Relaxed surfaces of PaYO4 (R-3m)

Miller indices refer to the conventional cell with roughly a = 3.8 Å, c = 36.6 Å. A slab's termination, or an adsorbate's site, needn't be the most stable one. Unless it was free, the lattice is the bulk crystal's, which may come from another functional.

A (0001) slab (8 O, 2 Pa and 2 Y atoms), relaxed in r2SCAN:
12
Lattice="3.8559 0 0 -1.9279 3.3393 0 0 0 26.35" pbc="T T F"
O 0 0 7.812
Pa 0 2.226 8.617
O 1.928 1.113 9.151
O 0 2.226 10.616
Y 1.928 1.113 11.78
O 0 0 12.329
O 1.928 1.113 14.021
Y 0 0 14.57
O 0 2.226 15.734
O 0 0 17.199
Pa 0 2.226 17.733
O 1.928 1.113 18.538

A (0001) slab with H2O added as an adsorbate (2 H, 25 O, 6 Pa and 6 Y atoms), relaxed in r2SCAN with the first 24 atoms held:
39
Lattice="0 6.6786 0 -5.7838 3.3393 0 0 0 26.35" pbc="T T F"
O 0 0 6.562
O -1.928 3.339 6.562
O -3.856 6.679 6.562
Pa -3.856 2.226 7.367
Pa 0 2.226 7.367
Pa -1.928 5.565 7.367
O -1.928 1.113 7.901
O -3.856 4.452 7.901
O 0 4.452 7.901
O -3.856 2.226 9.366
O 0 2.226 9.366
O -1.928 5.565 9.366
Y -1.928 1.113 10.53
Y -3.856 4.452 10.53
Y 0 4.452 10.53
O 0 0 11.079
O -1.928 3.339 11.079
O -3.856 6.679 11.079
O -1.928 1.113 12.771
O -3.856 4.452 12.771
O 0 4.452 12.771
Y 0 0 13.32
Y -1.928 3.339 13.32
Y -3.856 6.679 13.32
O -3.873 2.246 14.486
O -0.003 2.232 14.48
O -1.91 5.543 14.486
O -3.849 6.672 15.904
O -0.022 0.041 15.987
O -1.923 3.304 15.98
Pa -5.758 5.59 16.488
Pa -1.938 5.562 16.484
Pa -3.863 8.897 16.485
O -5.758 7.818 17.249
O -3.823 4.461 17.3
O -2.03 7.732 17.379
H -1.052 1.401 18.827
O -0.261 1.921 19.105
H -5.35 4.632 19.332

A (0001) slab (24 O, 6 Pa and 6 Y atoms), relaxed in r2SCAN with the first 24 atoms held:
36
Lattice="0 6.6786 0 -5.7838 3.3393 0 0 0 26.35" pbc="T T F"
O 0 0 6.562
O -1.928 3.339 6.562
O -3.856 6.679 6.562
Pa -3.856 2.226 7.367
Pa 0 2.226 7.367
Pa -1.928 5.565 7.367
O -1.928 1.113 7.901
O -3.856 4.452 7.901
O 0 4.452 7.901
O -3.856 2.226 9.366
O 0 2.226 9.366
O -1.928 5.565 9.366
Y -1.928 1.113 10.53
Y -3.856 4.452 10.53
Y 0 4.452 10.53
O 0 0 11.079
O -1.928 3.339 11.079
O -3.856 6.679 11.079
O -1.928 1.113 12.771
O -3.856 4.452 12.771
O 0 4.452 12.771
Y 0 0 13.32
Y -1.928 3.339 13.32
Y -3.856 6.679 13.32
O -3.855 2.229 14.485
O -0.001 2.225 14.485
O -1.926 5.565 14.485
O -3.855 6.679 15.945
O -1.927 3.34 15.952
O 0 6.678 15.953
Pa -3.855 2.225 16.484
Pa -5.783 5.566 16.484
Pa -1.928 5.566 16.484
O -3.855 4.455 17.287
O -5.78 7.789 17.288
O -1.931 7.791 17.288
